Relaxed structures from a DFT study of interstitial Cl in a stack of amorphous Al2O3 between Mo(110) electrodes with 6.2 more O per nm²

They can include metastable forms and reference structures, such as a clean host or a free molecule. Learned potentials proposed many of the starting structures, and made any amorphous part.

A periodic cell (Al66ClMo80O113), relaxed in r2SCAN:
260
Lattice="10.3305 0 0 -0.961 10.8722 0 -0.2995 -0.2662 28.168" pbc="T T T"
Mo 1.621 2.42 0.002
Mo 9.384 2.945 0.022
Mo 6.515 3.798 0.021
Mo 8.808 5.795 0.017
Mo 6.894 1.087 0.111
Mo 4.265 1.649 0.087
Mo 1.068 5.243 0.102
Mo 3.433 9.894 0.055
Mo 0.831 10.582 0.088
Mo 3.584 7.212 0.171
Mo -0.449 9.536 2.124
Mo 7.275 10.137 2.13
Mo 2.945 0.682 2.203
Mo 0.298 1.364 2.244
Mo 7.954 1.986 2.213
Mo 5.325 2.689 2.245
Mo 2.69 3.401 2.163
Mo 0.014 4.047 2.24
Mo 7.705 4.755 2.182
Mo 5.076 5.417 2.238
Mo 2.441 6.108 2.209
Mo -0.215 6.848 2.223
Mo 7.463 7.49 2.163
Mo 4.847 8.136 2.186
Mo 4.628 10.797 2.244
Mo 2.16 8.843 2.265
Mo 9.41 0.331 4.427
Mo 4.139 1.685 4.45
Mo 1.489 2.377 4.433
Mo 3.892 4.41 4.423
Mo 1.238 5.11 4.437
Mo 8.917 5.774 4.449
Mo 6.293 6.452 4.401
Mo 3.648 7.137 4.442
Mo 0.998 7.822 4.4
Mo 8.672 8.509 4.423
Mo 3.428 9.842 4.446
Mo 0.757 10.527 4.443
Mo 6.809 1.003 4.457
Mo 9.175 3.067 4.456
Mo 6.542 3.711 4.452
Mo 6.051 9.178 4.455
Mo 5.358 2.674 6.641
Mo 2.676 3.371 6.635
Mo 5.06 5.388 6.623
Mo 2.438 6.068 6.629
Mo 7.492 7.482 6.603
Mo -0.433 9.538 6.63
Mo 2.963 0.647 6.688
Mo 0.286 1.34 6.689
Mo 7.984 2.002 6.703
Mo 0.02 4.059 6.692
Mo 7.707 4.747 6.679
Mo -0.222 6.783 6.667
Mo 4.87 8.085 6.694
Mo 2.229 8.807 6.675
Mo 7.259 10.155 6.76
Mo 4.662 10.802 6.764
Mo 1.047 7.844 8.733
Mo 4.12 1.604 8.809
Mo 3.95 4.241 8.828
Mo 1.318 5.064 8.839
Mo 8.841 5.952 8.773
Mo 6.166 6.162 8.807
Mo 9.625 0.492 8.947
Mo 6.699 1.063 8.94
Mo 1.526 2.32 8.9
Mo 9.193 3.198 8.882
Mo 8.933 8.61 8.877
Mo 6.083 8.753 8.9
Mo 3.498 9.666 8.941
Mo 6.631 3.553 8.952
Mo 3.581 7.065 9.031
Mo 0.881 10.427 8.962
O 7.474 7.434 10.049
O -0.31 4.965 10.121
O 4.97 0.369 10.204
O 2.608 1.125 10.208
O 2.311 3.818 10.231
O 4.554 5.697 10.236
O 1.755 6.61 10.207
O -0.058 2.132 10.334
O -0.715 10.086 10.343
O 4.463 8.464 10.457
Cl 6.742 10.452 10.615
O 6.551 4.395 10.946
Al 0.227 6.544 11.354
Al 3.729 0.402 11.613
Al 2.778 3.311 11.831
Al 5.244 5.26 11.847
Al 7.594 7.299 11.84
O 0.437 8.209 12.034
O 7.037 1.774 12.076
Al -0.027 2.302 12.108
Al 7.348 3.418 12.149
O 8.909 6.213 12.127
O 4.019 2.103 12.161
Al -0.488 9.833 12.234
O 5.892 6.885 12.285
O 1.309 10.476 12.339
Al 4.59 8.24 12.393
O 8.074 8.88 12.425
O 9.069 3.513 12.539
Al 8.077 0.589 12.639
O 9.818 0.676 12.566
O 3.65 4.694 12.596
O 3.77 9.996 12.629
O 0.893 5.57 12.712
O 3.06 7.375 12.68
Al 1.935 8.84 12.808
O 1.463 2.833 12.912
O 6.024 3.987 13.355
Al 9.605 5.012 13.412
Al 2.488 5.853 13.396
Al 4.762 2.65 13.664
O 6.642 10.552 14.027
Al 7.882 9.282 14.141
O 5.034 8.592 14.185
Al 4.761 10.438 14.199
O -0.733 9.632 14.258
O 5.622 1.356 14.382
O 8.156 5.399 14.438
O 1.775 8.609 14.536
Al 1.78 3.272 14.77
O 0.101 4.142 14.834
O 3.425 2.537 14.864
Al 6.759 4.392 14.967
O 2.282 5.141 15.022
O 7.424 7.938 15.117
O 7.996 3.088 15.434
O -0.174 6.962 15.437
Al 0.2 8.733 15.443
O 3.666 10.493 15.644
O 5.902 5.881 15.706
Al 8.425 6.602 15.653
Al 5.633 7.737 15.679
Al 2.841 9.008 15.884
Al 4.681 1.516 16.001
O 5.575 3.411 16.129
Al 0.824 5.601 16.119
O 0.988 2.362 16.222
Al 9.62 3.205 16.259
O 3.912 7.715 16.376
O 1.365 9.285 16.799
Al 7.123 2.653 16.927
O 6.32 9.112 17.038
O 9.193 9.149 17.001
O 6.172 1.151 17.115
O -0.431 4.746 17.174
Al 5.587 4.972 17.274
O 8.115 6.671 17.371
O 3.486 1.412 17.487
O 1.724 6.419 17.456
O 8.783 2.15 17.591
Al 1.749 1.737 17.672
Al 7.78 8.371 17.704
O 7.141 4.251 17.83
Al 3.576 6.704 17.792
O 3.865 4.827 17.929
Al 5.699 10.517 17.91
Al 0.196 9.597 18.001
O 5.429 6.642 18.153
Al 8.696 5.268 18.522
O 1.169 0.346 18.618
O 4.195 9.929 18.601
Al 4.174 0.511 18.855
O 1.68 2.999 18.941
Al 1.141 6.855 19.088
O 7.569 0.334 19.305
Al 8.483 1.953 19.324
Al 2.967 4.177 19.264
O 2.958 7.596 19.285
O -0.512 6.421 19.513
O 7.571 8.227 19.508
O 0.33 8.627 19.455
O 9.272 3.811 19.722
Al 6.281 6.879 19.657
O 7.472 5.672 19.938
O 2.203 10.366 19.912
O 5.12 1.364 19.991
O 2.048 5.496 20.051
Al 0.442 3.047 20.2
Al 3.405 9.11 20.155
O 9.96 1.433 20.323
O 7.169 2.747 20.295
Al 9.173 7.919 20.407
Al 0.547 10.655 20.445
O 3.806 3.521 20.666
Al 6.489 0.398 20.801
O 4.922 6.642 20.771
Al 7.75 4.301 20.95
Al 3.155 6.554 20.991
Al 5.462 2.807 21.05
O 4.768 9.645 21.167
O -0.871 9.788 21.289
O 2.6 8.101 21.69
Al 9.515 0.478 21.836
O 1.947 0.753 21.823
O 1.111 3.527 21.804
O 6.113 4.386 21.881
O 6.927 10.572 21.942
O 6.045 1.531 22.22
Al 2.892 3.79 22.221
O 9.071 7.524 22.198
O 8.877 4.698 22.297
O 3.446 5.481 22.437
Al 5.323 5.914 22.428
O 8.933 2.099 22.463
Al 5.884 9.194 22.468
O 6.278 7.485 22.675
Al -0.354 3.453 22.834
Al -1.003 9.136 23.146
Al 2.969 0.857 23.198
Al 7.393 1.918 23.232
O 3.651 2.546 23.214
Al 8.923 6.128 23.292
Al 2.204 8.531 23.349
O -0.141 0.102 23.494
O 2.834 10.164 23.664
O 0.507 8.56 23.883
O 5.346 9.21 24.173
O 7.126 3.291 24.31
O 0.036 5.772 24.287
O 5.16 5.908 24.325
O 7.916 8.966 24.34
O 0.147 3.006 24.418
O 7.611 6.122 24.445
O 7.374 0.83 24.614
O 2.51 7.288 24.602
Al 6.592 7.666 24.554
Al 0.47 1.24 24.748
O 2.198 1.283 24.758
O 2.56 4.307 24.852
Al 4.126 10.256 24.95
Al 6.457 4.783 25.043
Al 3.495 5.844 25.021
Al 3.533 2.646 25.148
Al 0.693 7.251 25.209
Al 7.52 10.486 25.24
O 4.839 1.117 25.314
Al 0.824 4.44 25.353
Al 6.295 2.136 25.476
O 5.113 3.558 25.68
O 9.893 0.412 26
O 6.577 7.716 26.45
O 1.19 5.96 26.46
O -0.374 8.069 26.458
O 4.124 9.422 26.494
O 4.054 5.865 26.745
O 0.344 3.468 26.849
O 7.013 4.967 26.804
O 7.286 2.291 26.943
O 2.966 2.625 26.945
O 6.752 10.388 26.905
Mo 8.37 7.902 27.876
Mo 5.864 6.34 27.958
Mo 5.667 8.907 27.97
Mo 9.365 0.239 28.075
Mo 3.815 4.218 28.139
Mo 0.677 7.507 28.163

A periodic cell (Al66ClMo80O113), relaxed in r2SCAN:
260
Lattice="10.3305 0 0 -0.961 10.8722 0 -0.2995 -0.2662 28.168" pbc="T T T"
Mo 1.625 2.431 0.006
Mo 9.388 2.959 0.027
Mo 6.509 3.808 0.008
Mo 8.814 5.813 0.029
Mo 6.897 1.106 0.109
Mo 4.265 1.659 0.091
Mo 1.072 5.258 0.103
Mo 3.435 9.911 0.055
Mo 0.829 10.594 0.088
Mo 3.585 7.227 0.173
Mo -0.44 9.549 2.118
Mo 7.272 10.154 2.126
Mo 2.948 0.694 2.21
Mo 7.953 2.006 2.208
Mo 5.324 2.706 2.245
Mo 2.686 3.412 2.165
Mo 0.014 4.058 2.238
Mo 7.702 4.772 2.19
Mo 5.074 5.426 2.239
Mo 2.44 6.123 2.213
Mo -0.214 6.86 2.222
Mo 7.459 7.507 2.17
Mo 4.844 8.151 2.189
Mo 4.628 10.811 2.244
Mo 0.297 1.375 2.251
Mo 2.16 8.859 2.271
Mo 9.416 0.353 4.419
Mo 1.498 2.392 4.442
Mo 3.901 4.424 4.432
Mo 1.243 5.125 4.436
Mo 8.923 5.781 4.443
Mo 6.287 6.473 4.414
Mo 0.995 7.839 4.402
Mo 8.671 8.522 4.41
Mo 6.807 1.022 4.463
Mo 4.143 1.698 4.453
Mo 9.173 3.08 4.461
Mo 6.535 3.725 4.456
Mo 3.652 7.154 4.451
Mo 6.048 9.205 4.452
Mo 3.435 9.854 4.455
Mo 0.758 10.55 4.455
Mo 2.676 3.376 6.631
Mo 5.06 5.42 6.637
Mo 2.44 6.069 6.629
Mo 7.481 7.485 6.573
Mo -0.433 9.55 6.62
Mo 2.968 0.654 6.696
Mo 0.271 1.35 6.736
Mo 7.97 2.023 6.698
Mo 5.362 2.682 6.677
Mo 0.018 4.055 6.688
Mo 7.701 4.771 6.676
Mo -0.229 6.795 6.664
Mo 4.857 8.121 6.731
Mo 2.226 8.812 6.681
Mo 7.254 10.18 6.716
Mo 5.603 -0.032 6.764
Mo 1.011 7.819 8.711
Mo 4.122 1.619 8.821
Mo 1.304 5.066 8.834
Mo 8.83 5.969 8.769
Mo 6.141 6.266 8.811
Mo 6.278 9.045 8.757
Mo 9.48 0.498 8.941
Mo 1.589 2.344 8.875
Mo 9.183 3.211 8.883
Mo 6.609 3.624 8.891
Mo 3.918 4.279 8.852
Mo 8.92 8.663 8.878
Mo 3.557 7.082 9.037
Mo 3.437 9.661 8.97
Mo 0.871 10.413 8.952
Mo 6.834 1.082 9.092
O -0.375 4.844 10.042
O 7.572 7.37 10.028
O 4.946 0.361 10.216
O 2.598 1.126 10.204
O 1.666 6.586 10.223
O -0.056 2.092 10.271
O 2.294 3.839 10.254
O 4.544 5.716 10.251
O -0.792 10.083 10.328
O 3.884 8.39 10.553
O 6.534 4.349 10.922
Cl 6.126 9.704 11.145
Al 0.274 6.587 11.441
Al 3.695 0.405 11.625
O 7.185 1.634 11.614
Al 2.749 3.298 11.843
Al 5.258 5.234 11.837
Al 7.625 7.284 11.841
Al 7.328 3.286 12.049
Al -0.054 2.229 12.063
O 8.949 6.175 12.093
O 0.496 8.224 12.079
O 4.011 2.104 12.152
Al -0.476 9.817 12.239
O 5.903 6.856 12.264
O 1.266 10.5 12.324
Al 8.051 0.388 12.407
Al 4.57 8.222 12.396
O 9.783 0.594 12.465
O 9.029 3.433 12.515
O 8.221 8.803 12.504
O 3.673 4.647 12.639
O 0.911 5.516 12.724
O 3.659 9.987 12.698
O 3.07 7.343 12.82
O 1.427 2.778 12.894
Al 1.988 8.887 12.852
O 6.074 3.884 13.31
Al 9.591 4.941 13.378
Al 2.498 5.813 13.442
Al 4.715 2.668 13.67
O 6.657 10.587 13.96
O 5.061 8.606 14.175
Al 7.912 9.326 14.175
Al 4.773 10.44 14.188
O 5.622 1.362 14.318
O -0.719 9.71 14.34
O 8.162 5.402 14.407
O 1.77 8.681 14.574
Al 1.744 3.229 14.772
O 0.077 4.091 14.806
O 3.397 2.505 14.865
Al 6.776 4.373 14.926
O 2.262 5.091 15.054
O 7.439 7.958 15.128
O 7.994 3.09 15.433
O -0.157 6.973 15.444
Al 0.208 8.76 15.48
Al 8.44 6.606 15.625
O 5.9 5.869 15.664
Al 5.64 7.736 15.658
O 3.701 10.508 15.655
Al 2.854 9.035 15.909
Al 4.691 1.513 15.989
O 5.567 3.403 16.092
Al 0.825 5.604 16.13
O 0.975 2.338 16.233
Al 9.616 3.191 16.251
O 3.919 7.72 16.366
Al 7.121 2.658 16.919
O 1.392 9.287 16.854
O 6.329 9.123 17.035
O 9.215 9.138 17.035
O 6.177 1.159 17.106
O -0.428 4.737 17.159
Al 5.584 4.971 17.24
O 8.114 6.66 17.347
O 3.488 1.411 17.485
O 1.731 6.421 17.461
O 8.778 2.152 17.59
Al 1.751 1.731 17.679
Al 7.783 8.361 17.691
O 7.127 4.249 17.819
Al 3.583 6.71 17.783
O 3.87 4.83 17.919
Al 5.705 10.523 17.905
Al 0.208 9.597 18.037
O 5.437 6.643 18.13
Al 8.696 5.268 18.504
O 1.173 0.35 18.645
O 4.2 9.934 18.596
Al 4.178 0.515 18.852
O 1.683 3.005 18.938
Al 1.15 6.858 19.09
O 7.571 0.338 19.303
Al 8.483 1.953 19.321
Al 2.972 4.181 19.255
O 2.97 7.599 19.283
O -0.51 6.426 19.489
O 7.575 8.221 19.498
O 0.342 8.63 19.496
Al 6.283 6.875 19.64
O 9.275 3.823 19.713
O 7.478 5.674 19.926
O 2.214 10.373 19.92
O 5.128 1.373 19.981
O 2.054 5.5 20.05
Al 0.443 3.057 20.194
Al 3.414 9.115 20.151
O 9.953 1.45 20.33
O 7.177 2.751 20.295
Al 9.171 7.907 20.4
Al 0.561 10.651 20.466
O 3.811 3.526 20.661
Al 6.491 0.405 20.798
O 4.933 6.645 20.765
Al 7.759 4.308 20.943
Al 5.469 2.816 21.04
Al 3.165 6.559 20.986
O 4.774 9.652 21.165
O -0.873 9.807 21.303
O 2.612 8.106 21.689
Al 9.512 0.493 21.84
O 1.958 0.76 21.836
O 1.114 3.534 21.8
O 6.122 4.393 21.872
O 6.926 10.584 21.945
O 6.039 1.54 22.216
Al 2.898 3.797 22.212
O 9.074 7.53 22.194
O 8.883 4.709 22.295
O 3.452 5.487 22.432
Al 5.328 5.916 22.427
O 8.929 2.114 22.471
Al 5.886 9.202 22.467
O 6.276 7.492 22.683
Al -0.348 3.463 22.831
Al -0.997 9.15 23.139
Al 2.982 0.87 23.209
Al 7.384 1.933 23.23
O 3.653 2.565 23.225
Al 8.926 6.138 23.293
Al 2.212 8.54 23.345
O -0.146 0.119 23.504
O 2.842 10.173 23.667
O 0.513 8.571 23.876
O 5.355 9.224 24.175
O 7.103 3.304 24.308
O 0.039 5.786 24.289
O 5.16 5.896 24.324
O 7.926 8.978 24.339
O 0.154 3.022 24.417
O 7.614 6.135 24.449
O 7.38 0.847 24.614
O 2.515 7.299 24.602
Al 6.605 7.686 24.556
Al 0.476 1.257 24.751
O 2.204 1.294 24.766
O 2.567 4.319 24.868
Al 4.134 10.269 24.95
Al 3.498 5.857 25.025
Al 6.461 4.799 25.055
Al 3.534 2.659 25.159
Al 0.697 7.267 25.207
Al 7.533 10.504 25.235
O 4.843 1.133 25.306
Al 0.828 4.454 25.356
Al 6.3 2.145 25.483
O 5.121 3.567 25.731
O 9.901 0.431 26.007
O 1.194 5.977 26.461
O 6.583 7.735 26.451
O -0.365 8.09 26.458
O 4.128 9.439 26.496
O 4.062 5.888 26.747
O 7.025 4.986 26.811
O 7.3 2.307 26.942
O 0.348 3.481 26.852
O 6.757 10.404 26.902
O 2.964 2.633 26.952
Mo 8.379 7.922 27.877
Mo 5.873 6.362 27.962
Mo 5.673 8.926 27.97
Mo 9.366 0.256 28.077
Mo 3.815 4.24 28.137
Mo 0.685 7.522 28.161

A periodic cell (Al66ClMo80O113), relaxed in r2SCAN:
260
Lattice="10.3305 0 0 -0.961 10.8722 0 -0.2995 -0.2662 28.168" pbc="T T T"
Mo 1.614 2.451 0.006
Mo 9.377 2.971 0.02
Mo 6.504 3.823 0.01
Mo 8.805 5.825 0.018
Mo 6.89 1.117 0.113
Mo 4.261 1.681 0.098
Mo 1.059 5.273 0.099
Mo 3.427 9.937 0.06
Mo 0.827 10.618 0.088
Mo 3.581 7.247 0.168
Mo -0.449 9.576 2.123
Mo 7.271 10.178 2.132
Mo 2.94 0.725 2.209
Mo 0.295 1.405 2.244
Mo 7.949 2.028 2.212
Mo 5.32 2.732 2.246
Mo 2.684 3.446 2.166
Mo 0.008 4.09 2.241
Mo 7.697 4.798 2.18
Mo 5.071 5.458 2.235
Mo 2.434 6.152 2.209
Mo -0.22 6.891 2.22
Mo 7.458 7.532 2.161
Mo 4.841 8.176 2.188
Mo 4.625 10.838 2.249
Mo 2.158 8.886 2.261
Mo 9.408 0.376 4.423
Mo 1.486 2.426 4.434
Mo 3.886 4.459 4.424
Mo 1.232 5.161 4.438
Mo 8.913 5.826 4.447
Mo 6.287 6.5 4.402
Mo 3.641 7.184 4.441
Mo 0.992 7.873 4.405
Mo 8.669 8.555 4.423
Mo 0.758 10.573 4.442
Mo 6.802 1.052 4.457
Mo 4.134 1.733 4.455
Mo 9.167 3.12 4.452
Mo 6.536 3.761 4.45
Mo 6.049 9.222 4.453
Mo 3.422 9.892 4.451
Mo 5.345 2.73 6.643
Mo 2.675 3.434 6.638
Mo 5.053 5.441 6.627
Mo 2.427 6.128 6.637
Mo 7.49 7.544 6.601
Mo -0.432 9.6 6.641
Mo 2.959 0.707 6.704
Mo 0.296 1.405 6.662
Mo 7.998 2.062 6.685
Mo 0.015 4.124 6.693
Mo 7.701 4.805 6.676
Mo -0.228 6.844 6.671
Mo 4.855 8.138 6.689
Mo 2.221 8.866 6.686
Mo 7.262 10.206 6.748
Mo 5.618 -0.023 6.753
Mo 1.024 7.918 8.745
Mo 4.105 1.655 8.825
Mo 8.822 5.999 8.767
Mo 6.149 6.207 8.808
Mo 9.71 0.567 8.937
Mo 6.735 1.161 8.872
Mo 1.505 2.404 8.903
Mo 9.194 3.27 8.882
Mo 6.626 3.611 8.949
Mo 3.913 4.279 8.853
Mo 1.32 5.138 8.855
Mo 6.011 8.747 8.912
Mo 8.93 8.672 8.889
Mo 3.476 9.712 8.955
Mo 0.909 10.522 9.028
Mo 3.576 7.121 9.06
O 5.134 0.44 10.121
O -0.328 5.034 10.136
O 7.474 7.48 10.086
O 2.296 3.884 10.241
O 4.563 5.725 10.246
O 1.725 6.695 10.241
O 2.576 1.369 10.312
O -0.1 2.159 10.345
Cl 6.921 10.512 10.348
O -0.671 10.121 10.413
O 4.461 8.506 10.498
O 6.522 4.311 10.975
Al 0.182 6.535 11.33
Al 2.781 2.818 11.613
Al 4.777 0.337 11.85
Al 5.206 5.185 11.851
Al 7.531 7.273 11.874
O 7.077 1.657 12.043
O 0.355 8.299 12.025
Al -0.14 2.18 12.132
O 4.227 1.986 12.199
Al 7.319 3.311 12.172
O 8.898 6.264 12.167
Al -0.817 9.71 12.233
O 5.873 6.827 12.33
O 2.622 10.032 12.26
O 9.661 0.535 12.535
O 9.041 3.486 12.531
Al 4.693 8.267 12.464
O 7.852 8.911 12.536
O 5.159 10.202 12.545
Al 7.835 0.244 12.636
O 3.67 4.457 12.576
O 0.88 5.6 12.705
O 3.162 7.253 12.703
O 1.452 2.634 12.847
Al 1.923 8.572 12.773
Al 2.537 5.666 13.311
O 6.06 3.944 13.388
Al 9.598 4.979 13.396
Al 4.722 2.709 13.72
O -0.689 9.551 14.207
O 4.992 8.575 14.315
O 5.61 1.352 14.399
Al 7.915 9.288 14.35
Al 5.02 10.446 14.441
O 6.835 10.643 14.394
O 8.173 5.365 14.455
O 1.786 8.524 14.508
Al 1.753 3.176 14.706
O 0.096 4.064 14.785
O 3.391 2.463 14.886
Al 6.781 4.354 14.981
O 2.285 5.038 14.972
O 7.432 7.874 15.191
O 7.989 3.049 15.445
O -0.149 6.905 15.438
Al 0.241 8.666 15.431
O 5.905 5.822 15.722
Al 8.46 6.536 15.688
O 3.706 10.464 15.684
Al 5.624 7.66 15.762
Al 2.883 8.959 15.826
Al 4.664 1.494 16.015
O 5.56 3.363 16.14
Al 0.856 5.529 16.088
O 0.967 2.298 16.196
Al 9.616 3.149 16.239
O 3.898 7.662 16.415
O 1.398 9.255 16.757
Al 7.125 2.604 16.933
O 9.217 9.122 16.947
O 6.171 1.11 17.132
O -0.433 4.697 17.141
O 6.325 9.082 17.081
Al 5.586 4.918 17.284
O 8.149 6.634 17.401
O 3.477 1.384 17.497
O 1.73 6.339 17.451
Al 1.737 1.707 17.65
O 8.785 2.105 17.597
Al 7.811 8.343 17.698
O 7.146 4.206 17.829
Al 3.568 6.656 17.816
O 3.877 4.784 17.947
Al 0.231 9.554 17.976
Al 5.697 10.485 17.951
O 5.439 6.608 18.141
Al 8.7 5.212 18.525
O 1.145 0.312 18.579
O 4.188 9.905 18.637
Al 4.156 0.481 18.865
O 1.679 2.961 18.936
Al 1.122 6.79 19.071
O 7.575 0.316 19.331
Al 8.493 1.933 19.333
Al 2.97 4.133 19.269
O 2.95 7.563 19.292
O 0.306 8.507 19.366
O 7.595 8.191 19.502
O -0.506 6.312 19.556
Al 6.289 6.853 19.648
O 9.265 3.747 19.72
O 7.462 5.63 19.931
O 2.14 10.335 19.892
O 5.101 1.336 20.004
O 2.057 5.456 20.045
Al 0.456 3.039 20.208
Al 3.366 9.092 20.172
O -0.315 1.393 20.334
O 7.159 2.717 20.305
Al 1.465 -0.089 20.436
Al 9.196 7.859 20.384
O 3.799 3.491 20.679
Al 6.476 0.381 20.813
O 4.93 6.627 20.765
Al 7.73 4.275 20.962
Al 3.155 6.537 20.976
Al 5.449 2.783 21.062
O 4.74 9.638 21.186
O -0.827 9.791 21.269
O 2.596 8.084 21.687
Al 9.501 0.457 21.841
O 1.994 0.825 21.813
O 1.104 3.534 21.81
O 6.102 4.366 21.884
O 6.926 10.544 21.941
O 6.038 1.511 22.232
Al 2.889 3.786 22.231
O 9.071 7.518 22.186
O 8.866 4.688 22.298
O 8.922 2.091 22.444
O 3.443 5.476 22.428
Al 5.314 5.901 22.431
Al 5.869 9.181 22.472
O 6.264 7.476 22.686
Al -0.361 3.444 22.834
Al -0.991 9.132 23.126
Al 2.995 0.872 23.206
Al 7.387 1.924 23.233
O 3.671 2.564 23.234
Al 8.92 6.125 23.286
Al 2.205 8.528 23.341
O -0.117 0.102 23.476
O 2.833 10.162 23.662
O 0.509 8.555 23.874
O 5.355 9.22 24.183
O 7.114 3.298 24.306
O 0.032 5.772 24.282
O 5.151 5.885 24.324
O 7.927 8.973 24.328
O 0.143 3 24.417
O 7.609 6.128 24.445
O 7.396 0.844 24.615
O 2.511 7.291 24.598
Al 6.605 7.678 24.557
Al 0.48 1.234 24.744
O 2.208 1.289 24.761
O 2.559 4.312 24.855
Al 3.49 5.85 25.028
Al 4.121 10.254 24.954
Al 6.455 4.79 25.05
Al 3.538 2.657 25.159
Al 0.689 7.255 25.204
Al 7.52 10.484 25.244
O 4.849 1.12 25.301
Al 0.821 4.444 25.35
Al 6.302 2.137 25.481
O 5.123 3.559 25.714
O 9.905 0.401 25.994
O 6.579 7.744 26.449
O -0.379 8.078 26.449
O 1.19 5.971 26.454
O 4.114 9.425 26.497
O 4.052 5.888 26.748
O 0.335 3.492 26.849
O 7.014 4.994 26.806
O 7.292 2.316 26.943
O 2.962 2.646 26.949
O 6.746 10.414 26.905
Mo 8.367 7.934 27.875
Mo 5.865 6.369 27.961
Mo 5.663 8.936 27.972
Mo 9.36 0.27 28.072
Mo 3.797 4.251 28.15
Mo 0.674 7.542 28.158
